Relaxed structures: Pnma Ni2Si(001) on Fm-3m ZrO2(110)

1 cell of Ni2Si(001) on 1 of ZrO2(110), with [010] along [1-10]; the film is strained by +3.4% and −2.9% in the plane and +0.4% along its normal. The learned potential PET-MAD placed the film on the substrate, for up to three pairs of terminations. DFT then relaxed up to 6 Å on each side of the interface, with the rest of the substrate held and the rest of the film rigid, and the same atoms of each slab alone.

The strained slab of Pnma Ni2Si(001) alone (16 Ni and 8 Si atoms), relaxed in r2SCAN+rVV10:
24
Lattice="3.5926 0 0 0 5.0807 0 0 0 25.92" pbc="T T F"
Ni 1.8 1.18 6.525
Si 1.8 3.506 6.755
Ni 0.004 4.795 7.434
Ni 0.004 2.301 7.881
Si 1.801 0.941 8.684
Ni 1.801 3.682 9.051
Ni 0.004 0.255 9.893
Si 0.005 3.039 10.251
Ni 1.801 1.745 10.885
Ni 1.801 4.284 11.546
Si 0.005 0.493 12.163
Ni 0.005 2.795 12.521
Ni 1.8 1.169 13.4
Si 1.801 3.469 13.757
Ni 0.004 4.767 14.396
Ni 0.004 2.224 15.006
Si 1.801 0.946 15.689
Ni 1.801 3.705 16.006
Ni 0.003 0.279 16.876
Si 0.005 3.007 17.221
Ni 1.799 1.69 18.037
Ni 1.8 4.276 18.444
Si 0.005 0.476 19.175
Ni 0.003 2.821 19.382

The interface (16 Ni, 22 O, 8 Si and 11 Zr atoms), relaxed in r2SCAN+rVV10:
57
Lattice="3.5926 0 0 0 5.0807 0 0 0 46.08" pbc="T T F"
O 1.797 1.227 6.717
O 1.796 3.863 6.717
Zr 0.001 5.079 6.981
Zr 1.798 2.539 8.371
O 0.001 1.272 8.554
O 0.002 3.796 8.553
O 1.797 1.271 10.347
O 1.797 3.819 10.348
Zr 0 0 10.421
O 0 1.27 12.136
Zr 1.796 2.54 12.136
O 0 3.811 12.136
Zr 0 0 13.932
O 1.796 1.27 13.932
O 1.796 3.811 13.932
O 0 1.27 15.729
Zr 1.796 2.54 15.729
O 0 3.811 15.729
Zr 0 0 17.525
O 1.796 1.27 17.525
O 1.796 3.811 17.525
O 0 1.27 19.321
Zr 1.796 2.54 19.321
O 0 3.811 19.321
O 1.796 1.119 21.121
O 1.796 3.662 21.126
Zr 3.592 5.058 21.108
O 0 1.433 22.883
Zr 1.796 2.524 22.927
O 0 3.957 22.937
Zr 0 0.043 24.679
O 1.796 1.105 24.668
O 1.796 3.632 24.77
Si 1.797 3.55 26.484
Ni 1.797 1.165 26.674
Ni 0 4.466 27.418
Si 0.001 1.618 27.932
Ni 1.797 2.893 28.6
Ni 1.797 0.359 29.189
Si 0.001 4.126 29.774
Ni 0.001 1.844 30.188
Ni 1.797 3.534 31.054
Si 1.797 1.248 31.418
Ni 0.001 5.014 32.037
Ni 0.001 2.472 32.672
Si 1.797 3.769 33.314
Ni 1.797 0.991 33.672
Ni 3.592 4.431 34.533
Si 0 1.629 34.903
Ni 1.794 2.962 35.53
Ni 1.796 0.42 36.18
Si 0 4.16 36.785
Ni 0 1.904 37.12
Ni 1.795 3.595 38.045
Si 1.796 1.345 38.611
Ni 3.592 0.001 38.85
Ni 3.591 2.582 39.392

The strained slab of Pnma Ni2Si(001) alone (16 Ni and 8 Si atoms), relaxed in r2SCAN+rVV10:
24
Lattice="3.5926 0 0 0 5.0807 0 0 0 26.88" pbc="T T F"
Si 1.799 3.581 6.924
Ni 1.799 1.01 7.25
Ni 0.003 4.426 8.033
Si 0.003 1.632 8.399
Ni 1.799 2.903 9.104
Ni 1.799 0.346 9.725
Si 0.003 4.104 10.316
Ni 0.003 1.816 10.688
Ni 1.799 3.503 11.577
Si 1.799 1.23 11.939
Ni 0.002 4.992 12.562
Ni 0.003 2.45 13.196
Si 1.798 3.747 13.838
Ni 1.798 0.969 14.196
Ni 0.001 4.409 15.057
Si 0.002 1.607 15.427
Ni 1.796 2.94 16.055
Ni 1.798 0.398 16.705
Si 0.002 4.138 17.309
Ni 0.002 1.882 17.644
Ni 1.797 3.573 18.57
Si 1.797 1.323 19.136
Ni 0.001 5.06 19.375
Ni 0 2.56 19.916

The interface (16 Ni, 22 O, 8 Si and 11 Zr atoms), relaxed in r2SCAN+rVV10:
57
Lattice="3.5926 0 0 0 5.0807 0 0 0 46.08" pbc="T T F"
O 1.797 1.227 6.636
O 1.796 3.863 6.636
Zr 0.001 5.079 6.9
Zr 1.798 2.539 8.29
O 0.001 1.272 8.473
O 0.002 3.796 8.472
Zr 0 0 10.34
O 1.797 1.271 10.266
O 1.797 3.819 10.267
O 0 1.27 12.055
Zr 1.796 2.54 12.055
O 0 3.811 12.055
Zr 0 0 13.851
O 1.796 1.27 13.851
O 1.796 3.811 13.851
O 0 1.27 15.648
Zr 1.796 2.54 15.648
O 0 3.811 15.648
Zr 0 0 17.444
O 1.796 1.27 17.444
O 1.796 3.811 17.444
O 0 1.27 19.24
Zr 1.796 2.54 19.24
O 0 3.811 19.24
Zr 0 0.02 21.004
O 1.796 1.427 21.045
O 1.796 3.969 21.035
O 3.592 1.163 22.825
Zr 1.796 2.509 22.913
O 0 3.696 22.853
Zr 0.001 5.049 24.523
O 1.796 1.321 24.634
O 1.796 3.906 24.649
Ni 1.794 2.707 26.273
Si 3.591 1.631 27.155
Ni 3.591 4.314 27.367
Ni 1.794 0.854 28.237
Si 1.794 3.619 28.525
Ni 3.59 2.369 29.323
Ni 3.59 4.895 29.892
Si 1.794 1.117 30.509
Ni 1.794 3.401 30.846
Ni 3.59 1.7 31.763
Si 3.59 3.979 32.092
Ni 1.794 0.197 32.731
Ni 1.793 2.739 33.371
Si 3.59 1.442 34.011
Ni 3.59 4.221 34.366
Ni 1.793 0.792 35.23
Si 1.794 3.596 35.623
Ni 3.589 2.271 36.231
Ni 3.591 4.799 36.835
Si 1.795 1.086 37.475
Ni 1.794 3.302 37.905
Ni 3.591 1.696 38.736
Si 3.59 3.989 39.128
Ni 1.794 0.166 39.506

The strained slab of Pnma Ni2Si(001) alone (16 Ni and 8 Si atoms), relaxed in r2SCAN+rVV10:
24
Lattice="3.5926 0 0 0 5.0807 0 0 0 25.92" pbc="T T F"
Ni 1.791 2.789 6.489
Si 3.588 1.519 6.855
Ni 3.588 4.318 7.285
Ni 1.791 0.834 8.1
Si 1.792 3.687 8.523
Ni 3.588 2.32 9.153
Ni 3.588 4.881 9.793
Si 1.791 1.139 10.38
Ni 1.792 3.405 10.771
Ni 3.588 1.733 11.648
Si 3.588 4.021 11.999
Ni 1.791 0.238 12.638
Ni 1.791 2.78 13.278
Si 3.588 1.483 13.918
Ni 3.588 4.262 14.273
Ni 1.791 0.834 15.137
Si 1.792 3.637 15.53
Ni 3.587 2.312 16.138
Ni 3.589 4.84 16.742
Si 1.793 1.128 17.383
Ni 1.792 3.344 17.812
Ni 3.588 1.737 18.644
Si 3.588 4.03 19.035
Ni 1.792 0.207 19.413
